Relaxed point defects in ScHfRe3Al (P-3m1)

Each is one defect in a periodic cell, named by the atoms that it adds and removes. Nearby atoms may have rearranged, and its site needn't be the most stable one. Unless it was free, the lattice is the bulk crystal's, which may come from another functional.

One Sc vacancy (Al8Hf8Re24Sc7), relaxed in r2SCAN:
47
Lattice="-5.2323 0 8.5837 0 0 -17.1673 0 -9.0627 8.5837" pbc="T T T"
Re 0 -1.55 -14.997
Hf 0 -3.029 -12.279
Re -1.341 -0.774 -10.74
Sc 0 -3.114 -9.107
Al 0 -9.044 -8.576
Al -2.604 -4.539 -8.583
Sc -2.608 -1.506 -8.032
Re -1.336 -8.292 -6.402
Re -2.615 -6.077 -6.413
Re -3.961 -3.755 -6.421
Re -1.277 -3.761 -6.41
Re 0 -1.546 -6.416
Hf 0 -6.043 -4.98
Hf -2.617 -1.509 -4.87
Al 0 -9.061 -4.28
Al -2.611 -4.53 -4.297
Al 0 -0.003 -4.293
Hf -2.621 -7.546 -3.699
Hf 0 -3.023 -3.696
Re 0 -7.512 -2.164
Re -3.96 -5.307 -2.207
Re -1.277 -5.308 -2.17
Re -2.619 -2.986 -2.161
Re -3.892 -0.774 -2.157
Re -1.34 -0.77 -2.158
Sc 0 -3.021 -0.55
Sc -2.697 -7.506 -0.528
Al 0 -9.061 0.002
Al -2.628 -4.539 0.001
Sc 0 -6.053 0.537
Sc -2.624 -1.506 0.551
Re -3.897 -8.292 2.182
Re -1.34 -8.291 2.166
Re -2.617 -6.077 2.17
Re -3.955 -3.761 2.173
Re -1.271 -3.755 2.162
Hf 0 -6.042 3.688
Hf -2.615 -1.509 3.714
Al -2.621 -4.53 4.286
Hf -2.611 -7.546 4.885
Re 0 -7.511 6.38
Re -3.956 -5.308 6.414
Re -1.272 -5.307 6.377
Re -2.613 -2.986 6.423
Re -3.892 -0.77 6.426
Sc -2.536 -7.506 8.056
Re -3.893 -8.291 10.749

One Hf vacancy (Al8Hf7Re24Sc8), relaxed in r2SCAN:
47
Lattice="-5.2323 0 8.5837 0 0 -17.1673 0 -9.0627 8.5837" pbc="T T T"
Re 0 -1.549 -14.995
Hf 0 -3.022 -12.283
Re -1.337 -0.773 -10.755
Sc 0 -3.029 -9.134
Al -2.615 -4.533 -8.568
Al 0 0 -8.582
Sc -2.616 -1.511 -8.047
Sc 0 -6.045 -7.916
Re -1.342 -8.29 -6.419
Re -2.613 -6.084 -6.407
Re -3.962 -3.756 -6.401
Re -1.272 -3.761 -6.411
Re 0 -1.543 -6.421
Hf -2.612 -1.506 -4.878
Al 0 -9.026 -4.292
Al -2.593 -4.547 -4.281
Hf -2.562 -7.517 -3.715
Hf 0 -3.088 -3.721
Re -3.957 -5.305 -2.155
Re -2.618 -2.986 -2.163
Re -3.895 -0.773 -2.172
Re -1.343 -0.775 -2.177
Re 0 -7.51 -2.123
Re -1.272 -5.309 -2.117
Sc 0 -3.028 -0.553
Sc -2.618 -7.546 -0.547
Al -2.617 -4.533 0.016
Al 0 0 -0.009
Sc -2.616 -1.511 0.536
Sc 0 -6.046 0.562
Re -3.89 -8.29 2.164
Re -1.336 -8.293 2.167
Re -2.619 -6.084 2.177
Re -3.961 -3.761 2.173
Re -1.27 -3.756 2.183
Hf 0 -6.049 3.72
Hf -2.621 -1.506 3.706
Al 0 -9.061 4.295
Al -2.64 -4.547 4.303
Hf -2.67 -7.517 4.868
Re 0 -7.512 6.419
Re -1.275 -5.305 6.429
Re -2.615 -2.986 6.42
Re -3.889 -0.775 6.407
Re -3.96 -5.309 6.467
Sc -2.615 -7.546 8.037
Re -3.897 -8.293 10.75

One Re vacancy (Al8Hf8Re23Sc8), relaxed in r2SCAN:
47
Lattice="-5.2323 0 8.5837 0 0 -17.1673 0 -9.0627 8.5837" pbc="T T T"
Hf -0.006 -3.018 -12.281
Re -1.346 -0.765 -10.729
Sc -0.001 -3.021 -9.132
Al -2.612 -4.534 -8.582
Sc -2.624 -1.541 -8.04
Re -1.331 -8.294 -6.416
Re -2.619 -6.09 -6.418
Re -3.953 -3.759 -6.419
Re -1.268 -3.752 -6.417
Re -5.222 -1.543 -6.419
Hf -2.642 -1.545 -4.865
Al -2.616 -4.535 -4.294
Al -5.229 0 -4.288
Hf -2.618 -7.552 -3.703
Hf -0.001 -3.018 -3.703
Re -3.957 -5.309 -2.164
Re -1.277 -5.303 -2.17
Re -2.615 -2.983 -2.17
Re -3.893 -0.78 -2.162
Re -1.34 -0.764 -2.189
Re -0.005 -7.519 -2.146
Sc -2.638 -7.542 -0.568
Sc -0.003 -3.015 -0.559
Al -5.213 -9.057 0
Al -2.608 -4.555 0.01
Al -5.216 -0.01 0.026
Sc -2.611 -1.514 0.538
Sc -5.218 -6.052 0.562
Re -3.815 -8.265 2.197
Re -2.601 -6.159 2.198
Re -3.949 -3.764 2.169
Re -1.274 -3.768 2.167
Re -5.214 -1.519 2.169
Hf -5.22 -6.051 3.695
Hf -2.628 -1.505 3.699
Al -0.055 -9.029 4.226
Al -2.61 -4.54 4.29
Hf -2.643 -7.537 4.884
Re -0.007 -7.519 6.4
Re -3.959 -5.308 6.417
Re -1.277 -5.297 6.426
Re -2.618 -2.977 6.419
Re -3.899 -0.771 6.399
Sc -2.614 -7.554 8.027
Sc -5.209 -6.019 9.126
Re -3.911 -8.316 10.751
Hf -5.216 -6.003 12.303

One Al vacancy (Al7Hf8Re24Sc8), relaxed in r2SCAN:
47
Lattice="-5.2323 0 8.5837 0 0 -17.1673 0 -9.0627 8.5837" pbc="T T T"
Re 0 -1.51 -14.95
Hf 0 -3.022 -12.292
Re -1.311 -0.756 -10.803
Sc 0 -3.014 -9.148
Al 0 -9.058 -8.555
Al -2.612 -4.531 -8.584
Al 0 -0.005 -8.612
Sc 0 -6.049 -8.019
Sc -2.615 -1.503 -8.025
Re -1.311 -8.306 -6.364
Re -2.614 -6.09 -6.412
Re -3.964 -3.753 -6.413
Re -1.277 -3.759 -6.417
Re 0 -1.541 -6.426
Hf 0 -6.041 -4.875
Hf -2.617 -1.513 -4.88
Al -2.616 -4.531 -4.292
Al 0 0 -4.292
Hf -2.615 -7.55 -3.703
Hf 0 -3.022 -3.705
Re 0 -7.553 -2.217
Re -3.956 -5.303 -2.166
Re -1.268 -5.31 -2.171
Re -2.618 -2.973 -2.172
Re -3.922 -0.756 -2.22
Re -1.345 -0.774 -2.164
Sc -2.617 -7.56 -0.559
Sc 0 -3.011 -0.54
Al -2.62 -4.531 0
Sc 0 -6.052 0.54
Sc -2.617 -1.503 0.559
Re -3.922 -8.306 2.22
Re -1.345 -8.289 2.164
Re -2.618 -6.09 2.172
Re -3.956 -3.759 2.166
Re -1.268 -3.753 2.171
Hf 0 -6.041 3.705
Hf -2.615 -1.513 3.703
Al -2.616 -4.531 4.292
Hf -2.617 -7.55 4.88
Re 0 -7.522 6.426
Re -3.964 -5.31 6.413
Re -1.277 -5.303 6.417
Re -2.614 -2.973 6.412
Re -3.887 -0.774 6.42
Sc -2.615 -7.56 8.025
Re -3.887 -8.289 10.747
